Relaxed point defects in AlSi2O6 (P-1)

Each is one defect in a periodic cell, named by the atoms that it adds and removes. Nearby atoms may have rearranged, and its site needn't be the most stable one. Unless it was free, the lattice is the bulk crystal's, which may come from another functional.

One interstitial N atom (Al8NO48Si16, charge +3), loosely relaxed in r2SCAN+rVV10:
73
Lattice="-0.8657 -4.7554 9.1151 -10.4278 -0.0168 0.0526 -5.1949 -9.0594 0.014" pbc="T T T"
Al -4.053 -5.419 0.022
Al -6.224 -3.677 0.035
Al -14.239 -8.249 0.062
O -12.945 -4.615 0.15
N -11.205 -6.834 0.6
O -7.538 -4.889 0.622
O -15.493 -9.405 0.758
O -12.152 -6.258 1.05
O -7.689 -8.653 1.1
O -9.927 -6.797 1.138
O -4.332 -6.821 1.137
O -10.14 -4.133 1.117
O -1.808 -2.262 1.075
O -12.805 -8.79 1.217
O -4.894 -4.16 1.161
O -6.862 -2.308 1.192
Si -7.367 -8.45 2.717
Si -4.666 -6.924 2.744
Si -2.052 -2.351 2.703
Si -4.696 -3.979 2.786
Si -9.957 -3.922 2.753
Si -7.201 -2.46 2.807
Si -12.665 -8.602 2.866
O -6.196 -7.389 2.969
Si -9.991 -6.934 3.037
O -8.693 -2.996 3.044
O -3.506 -2.93 3.07
O -11.431 -7.565 3.178
O -7.075 -9.913 3.309
O -8.769 -7.881 3.319
O -11.325 -3.33 3.338
O -14.046 -8.007 3.422
O -4.392 -5.458 3.374
O -9.741 -5.415 3.372
O -6.084 -3.437 3.414
O -12.276 -10.039 3.464
O -2.543 -5.924 5.705
O -10.351 -10.44 5.79
O -5.132 -10.448 5.76
O -12.081 -8.422 5.789
O -6.838 -8.383 5.819
O -7.787 -5.934 5.838
O -9.459 -3.897 5.813
O -4.22 -3.848 5.823
O -10.377 -6.41 6.05
O -5.17 -6.348 6.018
O -12.964 -10.933 6.164
O -7.72 -10.876 6.154
Si -3.933 -5.368 6.285
Si -14.464 -11.471 6.438
Si -9.209 -11.404 6.384
Si -11.758 -9.893 6.368
Si -6.492 -9.854 6.392
Si -11.867 -6.934 6.384
Si -6.63 -6.897 6.41
Si -9.187 -5.371 6.401
O -3.751 -5.244 7.945
O -9.519 -11.477 8.048
O -11.504 -9.648 7.997
O -6.209 -9.619 8.004
O -12.135 -7.018 8.009
O -9.019 -5.21 8.044
O -14.742 -11.583 8.057
O -6.808 -6.935 8.067
O -8.758 -8.804 8.435
O -6.371 -13.386 8.503
O -12.111 -12.292 8.552
O -11.421 -13.579 8.829
Al -9.655 -13.002 8.923
Al -10.036 -9.908 8.994
Al -12.396 -8.391 9.147
Al -7.712 -5.721 9.143
Al -2.326 -5.627 9.08

One interstitial N atom (Al8NO48Si16, charge -2, atomic moments summing to 0.8 μB), loosely relaxed in r2SCAN+rVV10:
73
Lattice="-0.8657 -4.7554 9.1151 -10.4278 -0.0168 0.0526 -5.1949 -9.0594 0.014" pbc="T T T"
Al -1.408 -0.797 0.009
Al -9.03 -8.241 0.11
Al -6.563 -0.923 0.155
O -5.007 -0.341 0.609
O -15.346 -9.396 0.712
O -11.965 -6.21 0.817
O -7.566 -5.003 0.962
O -7.506 -8.613 1.121
O -4.231 -6.74 1.093
O -10.229 -4.086 1.141
O -4.99 -4.123 1.09
O -1.793 -2.244 1.093
O -9.498 -6.787 1.169
O -7.03 -2.358 1.174
O -12.834 -8.921 1.322
Si -7.276 -8.411 2.722
Si -9.819 -6.917 2.743
Si -4.525 -6.886 2.695
Si -10.027 -3.952 2.748
Si -4.769 -3.945 2.689
Si -2.084 -2.331 2.69
Si -7.295 -2.46 2.776
Si -12.501 -8.588 2.867
O -5.977 -7.505 3.017
O -3.555 -2.918 2.998
O -11.201 -7.668 3.115
O -8.78 -2.99 3.114
O -7.107 -9.909 3.33
O -4.411 -5.398 3.321
O -13.822 -7.834 3.44
O -8.59 -7.756 3.395
O -9.835 -5.428 3.382
O -6.136 -3.418 3.377
O -11.387 -3.325 3.378
O -12.302 -10.066 3.506
O -5.277 -10.449 5.643
O -10.472 -10.599 5.819
O -11.92 -8.38 5.827
O -6.839 -8.371 5.78
O -2.536 -5.96 5.804
O -7.727 -5.907 5.833
O -4.202 -3.912 5.811
O -9.361 -3.848 5.809
O -7.846 -10.863 6.035
O -13.106 -10.72 6.129
O -5.151 -6.373 6.123
O -10.331 -6.282 6.169
Si -14.552 -11.38 6.373
Si -6.62 -9.868 6.361
Si -3.914 -5.38 6.427
Si -9.277 -11.479 6.457
Si -11.769 -9.874 6.46
Si -11.782 -6.904 6.477
Si -6.635 -6.923 6.471
Si -9.084 -5.302 6.472
O -15.006 -11.489 7.915
O -11.492 -9.663 8.038
O -6.411 -9.684 7.968
O -3.724 -5.185 8.032
O -9.463 -11.595 8.065
O -12.083 -6.995 8.073
O -6.883 -7.026 8.07
O -8.813 -5.124 8.076
O -8.986 -8.82 8.215
O -12.072 -12.25 8.34
O -6.206 -13.428 8.458
O -3.639 -8.996 8.645
Al -4.957 -10.025 9.017
N -13.017 -11.893 9.116
Al -7.445 -8.567 9.133
Al -12.487 -8.475 9.095
Al -14.891 -12.915 9.166
Al -9.97 -10.039 9.152

One interstitial N atom (Al8NO48Si16, atomic moments summing to 0.8 μB), loosely relaxed in r2SCAN+rVV10:
73
Lattice="-0.8657 -4.7554 9.1151 -10.4278 -0.0168 0.0526 -5.1949 -9.0594 0.014" pbc="T T T"
Al -1.451 -0.846 0.01
Al -8.946 -8.274 0.1
Al -14.176 -8.247 0.064
Al -6.603 -0.9 0.115
O -5.072 -0.235 0.46
O -7.606 -4.907 0.677
O -10.196 -0.412 0.705
O -11.919 -6.148 0.926
O -7.506 -8.655 1.148
O -4.265 -6.765 1.108
O -10.242 -4.14 1.136
O -4.976 -4.138 1.13
O -1.802 -2.276 1.108
O -12.825 -8.789 1.247
O -9.486 -6.804 1.18
O -6.999 -2.33 1.159
Si -4.557 -6.885 2.724
Si -4.763 -3.935 2.742
Si -2.074 -2.357 2.715
Si -12.521 -8.545 2.844
Si -7.275 -8.456 2.758
Si -9.802 -6.94 2.778
Si -10.02 -3.969 2.755
Si -7.292 -2.437 2.766
O -6.02 -7.484 3.027
O -3.557 -2.905 3.037
O -11.225 -7.625 3.095
O -8.778 -2.984 3.056
O -4.422 -5.399 3.341
O -12.315 -10.03 3.446
O -7.053 -9.943 3.359
O -13.851 -7.845 3.436
O -8.612 -7.826 3.41
O -9.759 -5.439 3.379
O -11.387 -3.375 3.38
O -6.156 -3.411 3.376
O -5.263 -10.493 5.715
O -10.455 -10.553 5.8
O -11.957 -8.361 5.795
O -6.839 -8.392 5.79
O -7.717 -5.911 5.82
O -2.516 -5.91 5.779
O -9.374 -3.865 5.802
O -4.233 -3.906 5.801
O -7.845 -10.863 6.095
O -13.084 -10.749 6.121
O -5.126 -6.392 6.104
O -10.317 -6.324 6.184
Si -9.294 -11.478 6.435
Si -14.52 -11.417 6.399
Si -6.604 -9.88 6.379
Si -11.777 -9.849 6.405
Si -6.612 -6.924 6.429
Si -3.909 -5.373 6.403
Si -9.083 -5.32 6.448
Si -11.802 -6.889 6.452
O -14.874 -11.557 7.993
O -6.377 -9.688 7.993
O -11.496 -9.636 8.005
O -6.892 -7.019 8.038
O -3.718 -5.172 8.016
O -9.537 -11.59 8.052
O -12.11 -6.999 8.053
O -8.824 -5.109 8.063
O -12.115 -12.087 8.287
O -6.268 -13.458 8.472
O -8.915 -8.905 8.486
O -3.614 -9.071 8.702
Al -10.131 -10.127 9.147
Al -4.951 -10.068 9.052
Al -7.241 -8.455 9.134
Al -12.501 -8.436 9.095
N -12.877 -11.734 9.163

One interstitial N atom (Al8NO48Si16, charge -3), loosely relaxed in r2SCAN+rVV10:
73
Lattice="-0.8657 -4.7554 9.1151 -10.4278 -0.0168 0.0526 -5.1949 -9.0594 0.014" pbc="T T T"
Al -4.13 -5.373 0.035
Al -14.044 -8.298 0.119
Al -8.931 -5.207 0.072
Al -6.753 -3.873 0.064
Al -11.577 -3.735 0.066
Al -6.255 -0.852 0.086
Al -1.407 -0.785 0.057
Al -9.139 -8.274 0.22
O -10.252 -0.189 0.276
O -12.853 -4.917 0.72
O -10.082 -9.476 1.113
O -7.51 -8.544 1.138
O -4.375 -6.817 1.124
O -9.72 -6.739 1.125
O -5.011 -4.099 1.06
O -10.143 -3.996 1.136
O -1.815 -2.252 1.085
O -7.089 -2.215 1.093
O -12.611 -8.512 1.171
O -7.578 -4.977 1.216
Si -7.353 -8.438 2.746
Si -4.647 -6.918 2.723
Si -9.84 -6.818 2.738
Si -9.934 -3.86 2.739
Si -4.83 -3.945 2.663
Si -2.113 -2.377 2.691
Si -7.276 -2.323 2.695
Si -12.463 -8.414 2.784
O -3.511 -3.078 3.02
O -6.005 -7.663 3.137
O -8.742 -2.854 3.142
O -11.249 -7.451 3.22
O -7.259 -9.947 3.328
O -4.685 -5.422 3.305
O -6.108 -3.232 3.339
O -12.312 -9.906 3.375
O -13.853 -7.81 3.373
O -8.634 -7.691 3.374
O -9.773 -5.335 3.387
O -11.318 -3.257 3.352
O -2.508 -5.587 4.719
O -5.261 -10.733 5.807
O -6.661 -8.563 5.834
O -7.559 -6.078 5.843
N -12.246 -5.554 5.782
O -10.467 -10.567 5.882
O -11.916 -8.389 5.885
O -9.157 -3.986 5.872
O -4.328 -3.904 5.916
O -7.868 -10.921 6.007
O -13.079 -10.756 6.15
O -5.058 -6.487 6.216
O -10.004 -6.539 6.289
O -1.454 -4.461 6.252
Si -14.438 -11.544 6.489
Si -9.286 -11.461 6.536
Si -6.596 -10.059 6.452
Si -11.769 -9.896 6.532
Si -6.531 -7.127 6.531
Si -8.852 -5.43 6.543
Si -11.485 -7.018 6.598
Si -4.778 -5.062 6.944
O -6.037 -4.525 7.834
O -8.99 -8.839 8.041
O -14.711 -11.635 8.093
O -6.416 -9.945 8.055
O -11.58 -9.751 8.127
O -6.762 -7.177 8.13
O -12.073 -7.031 8.083
O -8.656 -5.171 8.125
O -3.639 -5.203 8.081
O -9.42 -11.573 8.152
O -3.717 -8.938 8.459

One interstitial Fe atom (Al8FeO48Si16, charge +2, atomic moments summing to 2.1 μB), loosely relaxed in r2SCAN+rVV10:
73
Lattice="-0.8657 -4.7554 9.1151 -10.4278 -0.0168 0.0526 -5.1949 -9.0594 0.014" pbc="T T T"
Al -14.279 -8.294 0.085
Fe -11.746 -6.784 0.117
Al -3.946 -5.294 0.108
Al -11.677 -3.714 0.061
Al -6.273 -3.714 0.073
O -10.379 -9.174 0.467
O -7.575 -4.883 0.741
O -15.532 -9.432 0.764
O -12.51 -5.405 0.896
O -12.763 -8.563 1.144
O -7.647 -8.637 1.092
O -4.417 -6.791 1.072
O -9.908 -6.727 1.067
O -10.162 -4.011 1.088
O -1.938 -2.319 1.104
O -4.837 -4.053 1.183
O -6.941 -2.29 1.172
Si -7.41 -8.417 2.707
Si -4.711 -6.889 2.697
Si -9.969 -3.858 2.722
Si -2.086 -2.33 2.748
Si -12.626 -8.456 2.821
Si -9.976 -6.839 2.766
Si -4.723 -3.921 2.828
Si -7.243 -2.378 2.785
O -6.213 -7.385 2.995
O -11.437 -7.408 3.129
O -8.73 -2.898 3.08
O -3.519 -2.917 3.182
O -7.113 -9.881 3.312
O -8.812 -7.824 3.253
O -9.716 -5.352 3.299
O -4.461 -5.429 3.347
O -12.271 -9.926 3.363
O -14.05 -7.943 3.356
O -6.122 -3.353 3.404
O -11.323 -3.273 3.366
O -2.63 -5.987 5.776
O -4.221 -3.842 5.828
O -5.05 -10.545 5.948
O -10.258 -10.395 5.856
O -12.091 -8.473 5.877
O -6.721 -8.481 5.879
O -7.87 -6.102 5.859
O -9.419 -3.973 5.903
O -5.246 -6.295 6.022
O -12.842 -11.042 6.072
O -10.465 -6.417 6.093
O -7.655 -10.948 6.159
Si -9.157 -11.425 6.449
Si -11.705 -9.94 6.402
Si -6.641 -6.97 6.43
Si -3.992 -5.353 6.353
Si -14.316 -11.555 6.469
Si -6.443 -9.943 6.501
Si -11.929 -6.968 6.454
Si -9.223 -5.477 6.464
O -3.832 -5.204 7.994
O -9.449 -11.497 8.082
O -11.586 -9.858 8.073
O -6.252 -9.76 8.124
O -12.163 -7.049 8.078
O -6.823 -7.004 8.072
O -9.054 -5.319 8.106
O -14.359 -11.677 8.161
O -3.668 -8.966 8.345
O -11.769 -13.068 8.41
O -6.368 -13.441 8.484
O -8.812 -8.891 8.514
Al -9.794 -12.957 9.054
Al -10.084 -10.026 9.146
Al -7.627 -5.704 9.13
Al -2.405 -5.641 9.109

One interstitial Fe atom (Al8FeO48Si16, atomic moments summing to 3.8 μB), loosely relaxed in r2SCAN+rVV10:
73
Lattice="-0.8657 -4.7554 9.1151 -10.4278 -0.0168 0.0526 -5.1949 -9.0594 0.014" pbc="T T T"
Al -3.854 -5.204 0.025
Al -6.279 -3.643 0.039
Al -1.539 -0.895 0.02
Al -9.166 -8.403 0.054
Al -14.243 -8.269 0.071
Fe -11.72 -6.806 0.055
Al -9.194 -5.35 0.054
Al -11.811 -3.794 0.065
Al -6.423 -0.758 0.052
O -7.561 -4.851 0.728
O -10.28 -0.382 0.747
O -10.155 -9.513 1.001
O -4.427 -6.742 1.019
O -12.495 -5.458 0.967
O -7.596 -8.607 1.064
O -12.675 -8.357 1.129
O -9.896 -6.752 1.115
O -10.193 -4.062 1.06
O -4.824 -3.989 1.139
O -1.943 -2.331 1.124
O -7.021 -2.223 1.067
Si -4.703 -6.83 2.638
Si -7.383 -8.416 2.668
Si -9.971 -3.864 2.678
Si -7.274 -2.309 2.671
Si -12.576 -8.362 2.806
Si -9.931 -6.841 2.79
Si -4.74 -3.855 2.77
Si -2.089 -2.329 2.753
O -6.162 -7.412 2.981
O -8.738 -2.887 3.015
O -11.369 -7.394 3.249
O -3.501 -2.933 3.218
O -12.36 -9.872 3.295
O -7.105 -9.877 3.309
O -13.997 -7.82 3.326
O -8.732 -7.775 3.289
O -4.532 -5.368 3.301
O -9.69 -5.336 3.302
O -6.133 -3.252 3.323
O -11.311 -3.271 3.355
O -10.308 -10.554 5.915
O -5.147 -10.576 5.895
O -11.944 -8.497 5.942
O -6.777 -8.478 5.879
O -7.794 -6.037 5.869
O -2.547 -6.041 5.851
O -9.42 -3.975 5.925
O -4.153 -3.93 5.872
O -12.937 -10.973 5.998
O -5.176 -6.371 5.956
O -7.716 -10.947 6.209
O -10.368 -6.425 6.214
Si -14.377 -11.529 6.449
Si -11.727 -10.006 6.434
Si -6.594 -6.967 6.42
Si -3.942 -5.442 6.403
Si -6.497 -9.939 6.518
Si -9.134 -5.447 6.549
Si -9.175 -11.528 6.552
Si -11.833 -7.001 6.553
O -6.738 -6.964 8.049
O -3.859 -5.308 8.034
O -14.414 -11.619 8.125
O -11.627 -10.011 8.111
O -6.279 -9.744 8.121
O -9.452 -11.617 8.17
O -3.711 -8.861 8.19
O -12.092 -7.088 8.158
O -8.913 -5.249 8.167
O -11.81 -12.913 8.271
O -1.118 -4.448 8.444
O -8.828 -8.935 8.478

One interstitial Fe atom (Al8FeO48Si16, charge -1, atomic moments summing to 4.8 μB), relaxed in r2SCAN+rVV10:
73
Lattice="-0.8657 -4.7554 9.1151 -10.4278 -0.0168 0.0526 -5.1949 -9.0594 0.014" pbc="T T T"
Al -6.265 -3.638 0.039
Al -1.551 -0.903 0.02
Al -9.212 -8.417 0.063
Al -14.25 -8.273 0.072
Fe -11.719 -6.809 0.063
Al -9.188 -5.344 0.054
Al -6.385 -0.726 0.061
O -7.55 -4.845 0.726
O -10.292 -0.39 0.745
O -4.432 -6.75 1.023
O -12.544 -5.371 0.983
O -10.152 -9.516 1.085
O -7.599 -8.607 1.062
O -12.71 -8.413 1.144
O -9.83 -6.749 1.128
O -10.183 -4.06 1.062
O -4.813 -3.977 1.131
O -1.959 -2.333 1.116
O -7.017 -2.222 1.065
Si -4.691 -6.834 2.635
Si -7.379 -8.421 2.662
Si -9.974 -3.876 2.674
Si -7.271 -2.315 2.665
Si -2.09 -2.336 2.742
Si -12.574 -8.384 2.803
Si -9.912 -6.852 2.785
Si -4.732 -3.856 2.758
O -6.145 -7.432 2.984
O -8.728 -2.911 3.015
O -11.352 -7.422 3.219
O -3.497 -2.94 3.226
O -12.378 -9.89 3.323
O -7.106 -9.884 3.301
O -13.978 -7.805 3.344
O -8.708 -7.769 3.316
O -4.544 -5.368 3.299
O -9.711 -5.344 3.317
O -6.126 -3.256 3.315
O -11.305 -3.261 3.353
O -10.326 -10.566 5.897
O -5.168 -10.586 5.871
O -11.927 -8.482 5.917
O -6.771 -8.471 5.886
O -5.184 -6.356 5.947
O -7.805 -6.051 5.873
O -2.556 -6.039 5.858
O -9.399 -3.968 5.909
O -4.138 -3.928 5.875
O -12.952 -10.95 6.021
O -7.732 -10.923 6.203
O -10.381 -6.403 6.211
Si -11.73 -9.988 6.437
Si -6.591 -6.96 6.432
Si -3.95 -5.44 6.416
Si -14.393 -11.52 6.455
Si -6.498 -9.934 6.526
Si -9.186 -11.521 6.552
Si -11.839 -6.998 6.561
Si -9.136 -5.437 6.552
O -3.868 -5.319 8.043
O -14.475 -11.623 8.113
O -11.594 -9.96 8.097
O -6.277 -9.748 8.125
O -3.724 -8.84 8.103
O -6.722 -6.963 8.058
O -9.444 -11.605 8.164
O -12.092 -7.092 8.161
O -8.926 -5.253 8.164
O -11.759 -13.002 8.257
O -1.132 -4.451 8.448
O -8.817 -8.923 8.482
Al -4.665 -9.938 9.125
Al -12.724 -8.587 9.166

One interstitial Fe atom (Al8FeO48Si16, charge +1, atomic moments summing to 4.7 μB), loosely relaxed in r2SCAN+rVV10:
73
Lattice="-0.8657 -4.7554 9.1151 -10.4278 -0.0168 0.0526 -5.1949 -9.0594 0.014" pbc="T T T"
Al -9.2 -5.345 0.049
Al -6.302 -3.649 0.033
Al -1.544 -0.891 0.013
Al -14.269 -8.271 0.063
Fe -11.734 -6.808 0.056
Al -3.938 -5.251 0.057
Al -11.742 -3.759 0.095
O -7.569 -4.857 0.721
O -10.298 -0.384 0.74
O -10.225 -9.425 0.894
O -12.531 -5.419 0.916
O -4.462 -6.76 1.03
O -7.627 -8.631 1.074
O -12.697 -8.358 1.118
O -9.913 -6.75 1.105
O -10.177 -4.057 1.073
O -4.844 -3.992 1.137
O -1.948 -2.329 1.121
O -7.016 -2.223 1.076
Si -7.405 -8.425 2.681
Si -4.735 -6.843 2.654
Si -9.968 -3.863 2.698
Si -7.281 -2.309 2.685
Si -12.604 -8.358 2.804
Si -9.95 -6.835 2.789
Si -4.754 -3.865 2.777
Si -2.092 -2.336 2.759
O -6.203 -7.401 2.988
O -8.749 -2.869 3.028
O -11.406 -7.367 3.22
O -3.522 -2.922 3.197
O -12.342 -9.864 3.285
O -7.109 -9.884 3.311
O -14.032 -7.844 3.326
O -8.779 -7.81 3.277
O -4.537 -5.377 3.302
O -9.676 -5.339 3.303
O -6.144 -3.259 3.328
O -11.325 -3.29 3.357
O -2.567 -6.037 5.833
O -10.302 -10.527 5.901
O -5.128 -10.546 5.898
O -11.993 -8.508 5.942
O -6.797 -8.471 5.864
O -7.815 -6.023 5.856
O -9.463 -3.974 5.911
O -4.175 -3.918 5.858
O -12.928 -11.006 6.007
O -5.19 -6.373 5.964
O -7.704 -10.954 6.187
O -10.391 -6.444 6.185
Si -14.385 -11.537 6.438
Si -11.731 -10.014 6.423
Si -6.62 -6.96 6.403
Si -3.958 -5.431 6.384
Si -9.172 -11.512 6.521
Si -6.501 -9.931 6.493
Si -11.859 -7.004 6.528
Si -9.172 -5.451 6.515
O -6.764 -6.967 8.04
O -3.868 -5.304 8.024
O -14.421 -11.622 8.123
O -9.445 -11.595 8.145
O -11.638 -10.014 8.109
O -6.28 -9.724 8.101
O -12.123 -7.089 8.137
O -8.962 -5.256 8.141
O -11.803 -12.953 8.311
O -3.682 -8.93 8.28
O -1.143 -4.44 8.439
O -8.842 -8.929 8.473
Al -9.968 -13.103 9.118
Al -7.397 -5.554 9.118

One interstitial Fe atom (Al8FeO48Si16, charge +3, atomic moments summing to 1 μB), loosely relaxed in r2SCAN+rVV10:
73
Lattice="-0.8657 -4.7554 9.1151 -10.4278 -0.0168 0.0526 -5.1949 -9.0594 0.014" pbc="T T T"
Fe -11.718 -6.809 0.05
Al -9.189 -5.353 0.049
Al -6.325 -3.675 0.027
Al -4.125 -5.338 0.118
Al -11.536 -3.623 0.149
O -10.357 -9.184 0.406
O -7.555 -4.89 0.71
O -10.255 -0.39 0.721
O -12.564 -5.344 0.856
O -7.617 -8.665 1.107
O -12.663 -8.315 1.081
O -4.487 -6.809 1.056
O -9.955 -6.745 1.076
O -10.096 -4.049 1.109
O -1.842 -2.292 1.135
O -6.978 -2.242 1.114
O -4.901 -4.046 1.156
Si -7.423 -8.448 2.733
Si -4.758 -6.887 2.698
Si -7.231 -2.302 2.742
Si -12.602 -8.34 2.793
Si -9.963 -6.825 2.784
Si -9.901 -3.859 2.754
Si -4.737 -3.899 2.802
Si -2.043 -2.348 2.778
O -6.242 -7.397 3.019
O -3.479 -2.962 3.134
O -8.703 -2.844 3.079
O -8.846 -7.873 3.243
O -11.452 -7.286 3.191
O -12.248 -9.832 3.256
O -14.056 -7.916 3.315
O -9.607 -5.352 3.307
O -4.515 -5.415 3.314
O -7.105 -9.901 3.353
O -11.279 -3.303 3.373
O -6.098 -3.252 3.373
O -6.768 -8.455 5.807
O -7.831 -6.012 5.825
O -2.584 -6.047 5.772
O -4.163 -3.882 5.831
O -10.246 -10.457 5.898
O -5.028 -10.483 5.916
O -9.501 -3.962 5.892
O -12.85 -11.088 6.022
O -12.055 -8.541 5.958
O -5.202 -6.332 6.013
O -7.632 -10.958 6.14
O -10.406 -6.47 6.119
Si -3.942 -5.397 6.344
Si -14.339 -11.548 6.429
Si -11.7 -10.033 6.42
Si -6.45 -9.908 6.427
Si -6.637 -6.949 6.368
Si -9.208 -5.455 6.445
Si -9.116 -11.47 6.462
Si -11.878 -7.012 6.458
O -6.84 -7.006 8.01
O -3.778 -5.251 7.99
O -14.346 -11.629 8.137
O -9.387 -11.547 8.104
O -11.64 -10.06 8.132
O -6.258 -9.693 8.053
O -12.129 -7.073 8.086
O -9.013 -5.265 8.09
O -11.743 -13.023 8.351
O -1.125 -4.406 8.437
O -8.853 -8.923 8.478
O -3.52 -9.169 8.743
Al -9.748 -13.017 9.041
Al -7.574 -5.693 9.05
Al -2.355 -5.623 9.119
Al -15.115 -13.02 9.164
